Relaxed structures: amorphous SiO2/HfO2 with an oxide layer of 50% Bi and 50% Ti

Each slab has the added oxide between SiO2 below and HfO2 above. Learned potentials melted, quenched and relaxed it. DFT then relaxed only its middle, for up to 12 steps.

A slab (Bi4Hf24O110Si24Ti4), relaxed in r2SCAN:
166
Lattice="10.5 0 0 0 10.5 0 0 0 29" pbc="T T F"
O 7.251 0.693 5.144
O 4.544 0.043 5.228
O 0.292 7.362 5.175
O 1.915 9.595 5.3
O 9.718 9.804 5.26
O 3.735 7.748 5.369
O 5.562 2.706 5.618
O 0.119 4.393 5.593
Si 0.486 8.895 5.745
Si 5.759 1.071 5.781
Si 3.477 9.357 5.75
Si 8.717 0.44 5.876
O 9.642 1.796 5.875
O 4.323 5.068 5.875
Si 0.344 5.976 6.072
Si 3.5 6.407 6.331
Si 5.507 4.121 6.49
O 1.92 6.02 6.549
Si 10.071 3.192 6.587
O 6.832 5.11 6.622
O 9.479 6.137 7.001
O 8.28 10.356 7.348
O 5.866 0.78 7.378
O 8.721 3.647 7.352
O 0.529 8.757 7.379
O 3.595 9.379 7.378
Si 8.234 5.179 7.489
O 0.654 3.058 7.803
O 4.152 6.838 7.758
O 6.113 8.684 7.764
O 5.189 3.599 7.998
Si 6.819 10.139 8.031
Si 4.563 8.34 8.182
O 0.574 0.648 8.375
Si 0.458 9.596 8.751
Si 1.05 2.056 8.979
O 8.219 5.641 8.989
O 2.632 1.872 9.333
O 9.606 9.016 9.5
Si 5.002 4.197 9.567
O 6.835 10.363 9.644
O 4.323 8.538 9.739
O 1.622 9.091 9.75
O 3.613 4.965 10.024
O 6.162 5.153 10.211
O 0.213 2.481 10.284
O 4.847 2.835 10.424
Si 7.714 5.621 10.49
Si 3.442 2.087 10.734
O 1.899 6.647 10.982
O 8.261 7.108 10.998
Si 9.171 8.464 10.959
Si 1.642 8.238 11.114
Si 4.387 8.369 11.338
Si 6.844 10.143 11.253
Si 3.239 5.771 11.405
O 8.37 4.537 11.452
O 3.979 0.833 11.599
O 2.362 2.8 11.706
O 4.476 6.804 11.707
O 8.304 9.605 11.666
Si 0.769 2.479 11.816
O 0.136 8.421 11.83
O 5.749 9.059 11.787
O 2.911 8.826 11.949
O 6.511 0.941 12.14
O 0.529 1.015 12.423
O 0.141 3.767 12.603
Si 5.038 1.138 12.825
O 2.973 5.073 12.834
Si 9.015 4.032 12.861
O 8.499 2.592 13.258
O 5.009 2.527 13.656
Ti 0.322 10.088 13.653
O 8.854 5.22 13.952
O 4.669 0.14 14.06
O 9.247 10.12 14.185
Bi 0.718 6.351 14.536
Bi 4.12 4.779 14.627
O 1.071 8.482 14.677
Bi 7.922 1.473 14.946
O 1.257 0.524 14.955
Ti 4.429 1.439 15.383
O 3.267 3.04 15.426
Bi 1.012 2.58 15.581
O 7.589 3.584 15.66
O 2.465 5.8 15.706
Ti 8.087 5.215 15.792
O 9.853 6.142 16.142
O 9.671 1.633 16.233
O 6.598 6.209 16.235
O 5.938 1.35 16.325
Hf 1.924 9.389 16.322
O 3.145 0.624 16.438
O 3.396 8.21 16.781
O 0.943 7.938 17.642
O 1.237 2.519 17.739
O 8.198 5.145 17.879
Hf 2.805 6.579 17.851
O 4.627 5.641 18.01
O 8.121 7.609 18.03
O 1.124 10.466 17.96
O 8.088 10.465 18.02
O 8.024 2.435 18.136
O 4.536 2.63 18.059
O 1.136 5.351 18.058
Ti 6.591 6.417 18.098
Hf 9.894 6.548 18.237
O 4.615 0.074 18.322
Hf 9.722 1.302 18.265
Hf 2.938 1.342 18.43
Hf 6.281 1.363 18.404
O 6.066 7.971 19.169
O 2.862 7.994 19.43
Hf 8.1 3.877 19.539
Hf 1.154 3.969 19.525
Hf 4.578 4.088 19.483
Hf 1.056 9.126 19.525
Hf 8.049 9.111 19.451
Hf 4.534 9.143 19.611
O 9.951 2.787 19.651
O 9.893 8.002 19.725
O 2.802 2.811 19.825
O 6.462 5.35 19.823
O 9.864 0.017 19.938
O 6.282 2.834 19.851
O 2.869 5.323 19.949
O 9.819 5.306 19.947
O 2.743 0.027 20.021
O 6.425 10.461 20.028
O 1.103 4.152 21.635
O 4.603 4.151 21.633
O 8.1 4.153 21.636
O 1.105 9.403 21.632
O 4.602 9.399 21.634
O 8.1 9.402 21.631
O 1.103 1.429 21.828
O 4.602 1.426 21.828
O 8.102 1.429 21.827
O 1.102 6.678 21.826
O 4.602 6.675 21.828
O 8.101 6.677 21.827
Hf 2.852 0.312 22.119
Hf 6.352 0.312 22.118
Hf 9.852 0.315 22.115
Hf 2.851 5.561 22.116
Hf 6.351 5.561 22.119
Hf 9.851 5.563 22.119
Hf 1.104 2.898 23.219
Hf 4.603 2.897 23.217
Hf 8.102 2.897 23.218
Hf 1.103 8.148 23.215
Hf 4.603 8.146 23.217
Hf 8.102 8.148 23.215
O 2.852 1.748 23.645
O 6.353 1.748 23.644
O 9.852 1.75 23.643
O 2.853 4.189 23.59
O 6.35 4.189 23.591
O 9.852 4.191 23.592
O 2.851 6.997 23.641
O 6.352 6.998 23.644
O 9.852 7.001 23.643
O 2.852 9.438 23.591
O 6.353 9.439 23.59
O 9.851 9.441 23.584

A slab (Bi4Hf24O110Si24Ti4), relaxed in r2SCAN:
166
Lattice="10.5 0 0 0 10.5 0 0 0 29" pbc="T T F"
O 6.674 5.241 5.101
O 9.338 4.465 5.241
O 5.724 2.921 5.345
O 8.583 6.984 5.33
O 5.652 0.36 5.474
O 0.932 2.723 5.617
O 3.814 4.537 5.556
O 0.122 8.522 5.572
O 7.84 9.416 5.568
Si 8.158 5.497 5.73
O 5.369 8.294 5.721
O 1.144 0.239 5.815
Si 5.435 4.437 5.799
O 3.397 1.702 5.908
O 3.029 6.829 5.937
Si 9.041 8.372 5.986
Si 5.002 1.686 6.091
Si 6.322 9.556 6.134
Si 0.051 3.935 6.195
Si 1.845 1.586 6.317
O 1.177 5.092 6.417
Si 1.333 9.261 6.419
Si 2.759 5.348 6.518
O 2.973 9.179 6.462
Si 4.019 7.942 6.552
O 5.596 4.886 7.361
O 8.157 5.403 7.358
O 5.412 1.902 7.636
O 9.838 3.473 7.59
O 8.956 8.503 7.608
O 6.14 9.698 7.752
O 1.737 1.59 7.937
O 4.577 7.365 7.989
O 0.969 8.95 7.975
O 3.217 5.222 8.101
Si 8.679 4.283 8.408
Si 4.744 5.787 8.414
Si 9.995 9.21 8.621
O 9.903 0.354 8.67
O 7.448 3.324 8.866
Si 6.089 2.456 8.974
Si 0.749 1.154 9.145
Si 6.077 10.025 9.318
O 4.946 3.308 9.708
O 9.313 4.977 9.728
O 6.345 1.064 9.762
O 5.517 5.888 9.812
O 7.319 9.275 10.031
O 4.696 9.48 10.028
O 1.686 0.222 10.118
O 0.191 2.318 10.132
O 9.91 8.53 10.076
O 1.591 7.253 10.859
O 3.372 1.97 11.204
Si 4.25 3.3 11.166
O 3.34 4.653 11.275
Si 0.155 7.843 11.339
Si 9.33 5.063 11.356
Si 2.397 0.749 11.472
Si 7.292 8.861 11.575
Si 4.395 9.104 11.588
Si 10.484 2.382 11.746
O 7.407 7.31 11.727
Bi 6.031 5.76 11.835
O 9.875 6.508 11.847
O 7.886 4.657 11.936
Ti 2.68 6.251 11.891
O 4.068 7.56 11.949
O 10.402 3.977 12.017
O 3.217 10.049 12.171
O 5.403 3.368 12.273
O 5.865 9.413 12.298
O 1.185 1.389 12.383
O 9.29 1.588 12.482
O 0.29 8.973 12.507
O 8.256 9.662 12.593
Ti 10.03 10.486 13.308
O 1.897 5.856 13.39
Bi 6.752 3.123 14.048
Ti 7.047 10.226 14.026
O 6.056 1.172 14.056
O 0.504 0.326 14.756
O 8.607 0.274 14.78
O 4.935 3.737 15.089
Bi 0.732 5.277 15.109
O 6.427 8.888 15.079
O 0.446 3.218 15.157
O 5.122 6.601 15.562
Hf 9.968 1.65 15.894
O 8.116 2.661 15.984
O 2.635 5.578 16.03
O 7.654 6.602 16.042
Si 6.361 7.551 15.957
Ti 4.472 5 16.163
O 0.82 1.498 17.494
O 6.225 4.557 17.548
O 6.24 8.129 17.533
O 8.919 0.858 17.705
O 0.994 7.712 17.674
Bi 2.344 9.652 17.712
O 6.393 0.958 17.807
O 1.092 4.462 17.843
O 3.615 7.776 17.82
O 3.545 1.211 17.854
Hf 7.531 2.761 17.928
O 3.69 4.382 17.873
O 8.823 4.518 17.91
O 8.744 8.058 18.009
Hf 7.683 6.182 18.05
Hf 2.263 6.211 18.158
Hf 7.571 9.779 18.239
Hf 2.279 2.779 18.264
Hf 4.946 1.011 19.295
Hf 10.208 1.034 19.33
Hf 4.92 7.98 19.329
Hf 10.254 7.964 19.326
O 0.826 9.8 19.273
Hf 5.049 4.505 19.388
Hf 10.218 4.492 19.39
O 6.151 6.291 19.443
O 6.101 2.792 19.483
O 6.112 9.678 19.596
O 0.9 2.712 19.741
O 8.816 2.676 19.679
O 0.879 6.216 19.684
O 3.592 9.717 19.669
O 3.599 6.191 19.805
O 8.88 6.235 19.802
O 8.831 9.861 19.834
O 3.595 2.781 19.854
O 4.736 0.985 21.463
O 9.988 0.993 21.468
O 4.73 4.488 21.459
O 9.981 4.502 21.465
O 4.737 7.983 21.466
O 9.989 8.007 21.475
O 2.206 0.991 21.66
O 7.457 0.992 21.664
O 2.201 4.491 21.651
O 7.453 4.497 21.658
O 2.207 7.994 21.663
O 7.459 7.996 21.67
Hf 3.317 2.742 21.94
Hf 8.566 2.746 21.945
Hf 3.321 6.24 21.942
Hf 3.322 9.742 21.947
Hf 8.571 6.246 21.954
Hf 8.575 9.746 21.959
Hf 0.733 4.495 23.048
Hf 5.979 4.49 23.047
Hf 0.733 0.995 23.053
Hf 5.983 0.989 23.051
Hf 0.739 7.996 23.058
Hf 5.984 7.989 23.055
O 4.682 2.741 23.417
O 9.933 2.753 23.419
O 4.686 6.234 23.42
O 9.94 6.25 23.428
O 4.687 9.738 23.424
O 9.939 9.754 23.439
O 1.877 2.745 23.47
O 7.124 2.743 23.47
O 1.883 6.24 23.469
O 7.129 6.239 23.479
O 1.882 9.746 23.475
O 7.129 9.743 23.481

A slab (Bi4Hf24O110Si24Ti4), relaxed in r2SCAN:
166
Lattice="10.5 0 0 0 10.5 0 0 0 29" pbc="T T F"
O 9.456 5.36 5.139
O 4.896 7.964 5.135
O 6.75 5.894 5.161
O 4.37 0.25 5.436
O 0.571 7.324 5.436
O 1.628 4.806 5.522
O 2.514 9.02 5.537
O 4.18 5.397 5.593
Si 5.356 6.507 5.754
O 6.089 2.103 5.902
O 3.513 2.834 5.88
Si 0.357 5.767 5.875
Si 4.083 9.208 5.859
O 0.042 10.028 5.889
Si 8.049 5.33 5.966
Si 1.043 8.726 6.096
Si 3.06 4.377 6.194
Si 4.574 1.642 6.253
O 7.927 3.803 6.474
O 8.487 1.21 6.671
Si 7.349 2.369 6.883
Si 9.803 0.37 7.093
O 8.207 6.273 7.286
O 5.62 6.753 7.337
O 4.476 9.098 7.44
O 0.142 5.611 7.495
O 1.114 8.47 7.688
O 0.369 1.413 7.798
O 2.906 4.525 7.817
O 4.504 1.344 7.858
O 9.441 9.755 8.222
Si 4.758 7.742 8.274
O 6.78 2.412 8.419
Si 9.351 6.058 8.4
O 3.315 7.041 8.441
Si 0.017 8.71 8.846
Si 5.488 1.688 9.044
Si 2.819 5.603 9.043
O 9.601 7.445 9.172
Si 0.536 1.741 9.434
O 0.54 3.323 9.5
O 9.214 5.036 9.628
O 5.582 8.024 9.617
O 5.845 0.332 9.813
O 1.406 5.668 9.857
O 4.791 2.674 10.098
O 1.919 1.353 10.229
O 3.924 5.22 10.184
O 0.86 9.032 10.214
Si 0.182 4.648 10.334
O 9.886 1.075 10.376
O 3.316 8.208 10.826
Si 4.898 8.135 11.071
Si 6.298 0.148 11.352
Si 1.935 8.838 11.416
O 7.848 10.382 11.363
Si 4.848 2.6 11.699
Si 4.347 5.412 11.718
Si 9.232 0.607 11.808
O 5.318 6.736 11.827
Si 2.119 1.282 11.854
O 10.405 4.537 11.889
O 5.432 9.398 11.902
O 2.391 10.215 12.133
O 5.932 1.506 12.178
O 5.184 4.101 12.208
O 3.419 2.169 12.299
Bi 8.215 5.035 12.633
O 1.565 7.824 12.625
O 9.937 9.849 12.588
O 3.083 5.61 12.696
O 8.93 1.873 12.764
O 1.004 1.782 12.877
O 9.499 6.665 13.333
O 7.293 8.426 13.502
Si 2.62 6.954 13.551
Ti 9.062 8.501 13.593
O 3.974 7.729 13.927
Ti 10.203 2.53 14.03
O 6.637 5.758 14.054
Ti 5.918 7.351 14.186
O 9.163 4.119 14.253
Ti 0.032 5.551 14.667
O 1.046 3.824 14.815
O 1.735 6.461 14.799
Bi 3.136 3.474 15.095
O 9.484 8.987 15.233
O 10.043 1.434 15.464
Bi 0.75 10.053 15.626
Bi 4.358 10.434 15.644
O 2.695 1.479 15.714
O 5.818 1.413 15.793
O 5.895 7.77 15.897
O 9.719 6.234 15.963
O 3.611 3.573 17.161
O 3.667 8.927 17.273
O 0.788 8.412 17.394
O 7.919 3.014 17.489
O 0.803 0.495 17.578
O 7.95 0.483 17.625
O 0.779 3.039 17.625
O 7.771 5.763 17.646
O 4.284 6.181 17.642
O 4.306 0.841 17.746
Hf 6.327 1.727 17.701
O 7.932 8.251 17.651
O 0.942 5.897 17.779
Hf 6.221 7.076 17.768
Hf 9.567 1.893 17.896
Hf 9.564 7.03 17.879
Hf 2.519 7.214 17.949
Hf 2.479 1.952 17.952
O 5.867 3.344 18.916
Hf 4.247 4.615 19.037
Hf 7.739 4.398 19.085
O 5.896 8.589 19.078
Hf 7.829 9.647 19.118
Hf 4.235 9.792 19.115
Hf 0.804 4.447 19.157
Hf 0.777 9.657 19.178
O 2.602 3.323 19.436
O 9.524 3.306 19.379
O 9.633 8.529 19.405
O 6.118 0.569 19.519
O 9.534 5.811 19.543
O 2.519 8.521 19.475
O 2.493 0.596 19.558
O 9.611 0.597 19.554
O 6.039 5.805 19.565
O 2.603 5.874 19.597
O 0.8 4.687 21.236
O 4.307 4.688 21.238
O 7.8 4.684 21.24
O 0.8 9.937 21.236
O 4.31 9.937 21.237
O 7.801 9.935 21.24
O 0.799 1.961 21.429
O 4.302 1.962 21.43
O 7.799 1.96 21.436
O 0.801 7.212 21.428
O 4.304 7.212 21.432
O 7.802 7.211 21.434
Hf 2.551 0.848 21.72
Hf 6.05 0.845 21.725
Hf 9.549 0.846 21.723
Hf 2.552 6.098 21.72
Hf 6.053 6.095 21.724
Hf 9.55 6.096 21.722
Hf 0.801 3.432 22.818
Hf 4.302 3.432 22.82
Hf 7.8 3.431 22.823
Hf 0.803 8.682 22.818
Hf 4.305 8.682 22.821
Hf 7.803 8.681 22.823
O 2.549 2.284 23.244
O 9.552 2.283 23.247
O 2.55 4.724 23.19
O 6.051 4.722 23.197
O 9.55 4.724 23.194
O 2.552 7.534 23.245
O 6.053 7.531 23.249
O 9.554 7.533 23.246
O 2.553 9.974 23.188
O 6.052 9.972 23.199
O 9.552 9.974 23.195
O 6.048 2.281 23.25

A slab (Bi4Hf24O110Si24Ti4), relaxed in r2SCAN:
166
Lattice="10.5 0 0 0 10.5 0 0 0 29" pbc="T T F"
O 3.771 7.743 5.065
O 9.585 5.311 5.169
O 9.933 0.17 5.343
O 9.465 2.635 5.292
O 1.26 6.575 5.342
O 5.697 9.625 5.346
O 1.648 9.165 5.443
O 7.476 1.032 5.706
O 9.752 8.157 5.722
O 6.062 6.858 5.837
Si 2.315 7.725 5.762
Si 10.224 6.617 5.907
Si 5.131 8.196 5.852
O 4.958 1.707 6.043
Si 9.016 1.282 6.06
Si 9.757 3.975 6.097
Si 0.182 9.459 6.059
Si 6.038 0.501 6.169
O 5.662 4.224 6.411
O 0.708 3.971 6.814
Si 4.71 3.021 6.981
O 3.136 3.356 7.009
Si 5.891 5.716 7.011
O 8.655 4.036 7.286
O 2.402 7.455 7.372
O 4.741 8.423 7.423
O 9.818 6.382 7.478
O 0.458 9.829 7.635
O 6.136 0.165 7.729
O 9.345 1.273 7.68
Si 1.774 3.389 7.879
O 4.539 5.926 7.902
O 7.151 5.95 7.999
Si 8.667 5.42 8.119
Si 3.788 7.325 8.179
O 1.317 1.88 8.31
Si 0.189 0.711 8.469
O 5.104 2.772 8.525
O 2.025 4.116 9.326
Si 6.323 0.115 9.368
O 8.977 5.03 9.663
O 3.48 7.735 9.674
O 7.881 10.399 9.776
O 10.371 0.443 10.017
O 5.379 9.464 9.982
Si 5.502 2.887 10.054
O 5.955 1.379 10.336
O 6.667 3.957 10.341
O 8.781 2.422 10.447
Si 8.918 0.809 10.679
Si 8.255 3.931 10.669
O 4.193 3.352 10.836
Si 2.717 4.004 10.804
Si 4.241 8.662 10.763
O 2.872 5.502 11.389
O 3.104 9.46 11.592
O 4.925 7.583 11.766
O 0.647 8.444 11.815
O 1.928 3.076 11.903
Bi 9.439 7.269 11.875
O 8.54 4.515 12.131
O 8.831 0.459 12.239
Ti 3.873 6.405 12.617
Si 1.974 8.84 12.622
O 8.086 8.394 13.073
Si 2.58 2.606 13.363
O 2.675 7.534 13.353
O 3.626 1.415 13.494
O 5.319 5.586 13.465
O 10.01 6.343 13.636
Bi 9.92 4.281 13.72
Ti 8.088 10.095 13.75
O 1.617 9.896 13.787
O 6.42 0.144 13.855
O 5.834 2.928 13.938
O 3.335 4.007 13.896
Si 4.952 4.199 14.206
O 1.248 2.261 14.255
Ti 0.863 0.566 14.904
Hf 5.094 1.202 14.925
O 9.543 0.24 14.985
Bi 7.113 7.091 15.066
O 8.46 4.246 15.191
O 5.206 7.743 15.52
O 7.715 9.07 15.568
O 5.136 4.507 15.823
O 2.047 5.447 16.01
O 10.483 8.144 16.075
O 3.5 2.263 16.166
O 6.433 1.936 16.298
O 4.58 10.249 16.383
Hf 7.1 3.79 16.454
Ti 1.457 7.141 16.487
O 2.856 8.264 16.508
O 1.425 0.361 16.578
Si 4.417 8.651 16.596
Hf 3.3 4.171 16.849
Hf 9.217 9.462 16.774
O 7.047 5.869 17.121
Hf 2.753 1.226 17.872
O 9.205 0.678 17.961
O 2.014 3.24 18.086
O 4.921 8.125 18.121
O 1.109 6.875 18.204
O 8.253 8.411 18.166
O 7.82 3.278 18.253
O 4.349 5.149 18.404
O 4.562 2.488 18.509
Hf 5.927 6.356 18.647
Bi 6.373 1.231 18.653
O 3.68 10.408 19.087
O 1.039 1.204 19.171
Si 9.968 0.866 19.377
O 10.103 4.737 19.932
Hf 1.15 3.296 19.964
O 6.439 4.945 19.995
O 6.367 9.966 20.05
Hf 4.44 3.735 20.068
Hf 8.192 3.921 20.097
Hf 1.117 6.539 20.084
Hf 8.156 8.726 20.1
Hf 4.54 8.966 20.059
O 2.364 4.904 20.192
O 9.608 2.229 20.328
O 9.526 10.142 20.287
O 6.264 7.503 20.39
O 6.343 2.456 20.5
O 2.857 7.619 20.517
O 2.926 2.423 20.592
O 9.75 7.39 20.576
O 1.052 3.51 22.186
O 4.557 3.509 22.18
O 8.056 3.51 22.183
O 1.057 8.761 22.196
O 4.559 8.762 22.196
O 8.06 8.764 22.198
O 1.056 0.983 22.384
O 4.556 0.982 22.383
O 8.056 0.983 22.391
O 1.058 6.235 22.384
O 4.558 6.235 22.379
O 8.057 6.238 22.385
Hf 2.806 2.099 22.666
Hf 6.306 2.098 22.668
Hf 9.806 2.101 22.672
Hf 2.808 7.352 22.677
Hf 6.307 7.353 22.676
Hf 9.808 7.353 22.678
Hf 1.056 4.764 23.77
Hf 4.556 4.762 23.765
Hf 8.055 4.762 23.768
Hf 1.056 10.017 23.779
Hf 4.556 10.017 23.78
Hf 8.056 10.015 23.783
O 2.808 3.471 24.136
O 6.305 3.468 24.137
O 9.803 3.47 24.143
O 2.806 0.666 24.201
O 6.303 0.664 24.204
O 9.807 0.666 24.205
O 2.808 5.911 24.198
O 6.304 5.91 24.198
O 9.806 5.911 24.198
O 2.806 8.723 24.15
O 6.308 8.72 24.152
O 9.809 8.723 24.154

A slab (Bi4Hf24O110Si24Ti4), relaxed in r2SCAN:
166
Lattice="10.5 0 0 0 10.5 0 0 0 29" pbc="T T F"
O 0.125 0.099 5.066
O 0.422 7.996 5.124
O 2.744 9.601 5.273
O 8.546 9.056 5.37
O 8.246 1.367 5.49
Si 1.164 9.407 5.532
O 8.871 6.288 5.633
O 7.656 3.997 5.675
Si 9.131 0.048 5.773
Si 9.46 7.758 5.853
O 4.395 0.877 6.223
O 6.388 6.367 6.21
O 4.925 8.612 6.288
Si 7.702 5.45 6.409
Si 7.792 2.586 6.48
Si 3.871 9.848 6.458
O 3.899 6.18 6.93
O 3.931 3.467 7.034
Si 5.206 7.167 6.971
O 6.352 2.299 7.134
O 1.158 9.436 7.143
Si 4.771 2.083 7.266
O 9.299 10.493 7.402
O 9.624 7.905 7.489
O 8.867 2.793 7.691
Si 3.706 4.853 7.866
Si 10.282 9.322 7.95
O 7.91 5.144 8.015
O 3.472 9.816 8.046
O 5.641 7.363 8.536
O 2.251 5.004 8.565
O 4.45 1.598 8.779
Si 8.786 3.986 8.802
O 4.849 4.957 9.077
O 10.26 4.454 9.161
Si 3.939 0.179 9.339
O 10.382 9.356 9.535
Si 1.271 4.425 9.735
Si 5.359 6.33 9.769
O 5.307 9.943 9.82
O 1.684 2.907 10.111
O 7.895 3.601 10.065
O 8.07 0.009 10.309
O 2.737 0.482 10.397
Si 9.639 10.188 10.707
O 4.313 6.961 10.804
Si 6.56 10.113 10.824
O 0.085 0.994 10.931
O 6.738 5.975 10.878
Si 1.656 1.555 11.046
O 1.263 5.429 10.99
Si 7.373 4.306 11.41
O 6.693 8.618 11.46
O 6.059 0.752 11.827
O 6.046 3.505 11.824
O 9.568 9.258 12.005
Si 6.861 7.208 12.188
Si 4.042 7.152 12.428
O 8.484 4.497 12.492
O 1.882 1.958 12.576
Si 1.317 5.795 12.576
Si 5.889 2.12 12.69
O 3.624 8.645 12.809
O 2.898 6.103 12.868
O 0.406 7.124 12.885
O 8.26 7.179 12.94
O 5.553 6.811 13.047
Si 9.637 8.106 13.138
O 4.478 2.166 13.399
Bi 10.026 2.977 13.441
O 0.824 4.593 13.499
O 7.159 2.025 13.713
O 1.252 9.82 13.748
Ti 2.851 1.768 14.374
Ti 2.804 9.118 14.446
O 9.496 8.8 14.582
O 3.598 0.132 14.92
Bi 7.053 0.391 15.054
O 0.91 1.567 15.113
Ti 0.237 10.213 15.21
O 3.389 7.588 15.309
O 9.463 3.645 15.384
O 9.048 0.859 15.476
O 3.289 2.886 15.62
Bi 5.322 3.841 15.75
Bi 9.141 5.709 15.993
O 7.084 5.415 16.207
O 1.355 9.221 16.24
O 6.318 1.779 16.337
O 1.775 5.667 16.455
Si 3.163 6.493 16.459
Ti 9.795 2.235 16.687
O 4.414 5.518 16.682
O 0.082 0.795 17.689
O 8.484 2.655 17.812
O 0.399 3.468 17.846
O 3.012 7.317 17.941
O 5.836 3.684 18.041
O 8.96 5.169 18.005
O 8.095 7.456 18.144
O 7.984 0.048 18.198
O 5.631 7.347 18.198
O 5.476 10.49 18.189
O 2.647 0.182 18.264
O 2.863 3.576 18.349
Hf 6.785 5.671 18.259
O 0.491 7.068 18.317
Hf 1.558 8.862 18.294
Hf 6.657 1.71 18.374
Hf 1.489 5.231 18.454
Hf 1.634 1.926 18.611
Hf 6.757 8.948 18.748
O 0.022 9.149 19.54
Hf 9.323 3.678 19.587
Hf 9.431 7.028 19.609
Hf 4.11 0.115 19.714
Hf 9.375 0.285 19.659
Hf 4.306 3.715 19.716
Hf 4.207 7.182 19.708
O 5.248 1.903 19.838
O 5.337 5.451 19.82
O 0.079 1.972 19.955
O 0.108 5.2 19.972
O 7.958 1.958 20.127
O 7.962 5.399 20.112
O 2.807 5.518 20.051
O 2.751 8.823 20.051
O 2.805 1.847 20.227
O 5.295 8.912 20.17
O 8.097 8.928 20.238
O 3.92 0.161 21.798
O 9.172 0.163 21.81
O 3.92 3.668 21.803
O 9.172 3.665 21.811
O 3.92 7.161 21.8
O 9.173 7.159 21.81
O 1.393 0.161 21.996
O 6.645 0.162 22
O 1.391 3.665 21.991
O 6.646 3.663 22
O 1.39 7.159 21.997
O 6.644 7.163 22.003
Hf 2.51 1.914 22.278
Hf 7.762 1.912 22.291
Hf 2.511 5.412 22.283
Hf 7.762 5.414 22.294
Hf 2.508 8.91 22.28
Hf 7.76 8.913 22.292
Hf 5.171 0.161 23.385
Hf 10.428 0.161 23.391
Hf 5.174 3.663 23.388
Hf 10.428 3.661 23.392
Hf 5.17 7.162 23.389
Hf 10.426 7.16 23.395
O 1.075 1.914 23.807
O 3.878 1.913 23.752
O 6.319 1.912 23.812
O 9.132 1.912 23.765
O 1.075 5.407 23.814
O 3.876 5.421 23.761
O 6.318 5.411 23.816
O 9.13 5.418 23.771
O 1.076 8.909 23.813
O 3.877 8.914 23.753
O 6.319 8.913 23.816
O 9.133 8.914 23.764
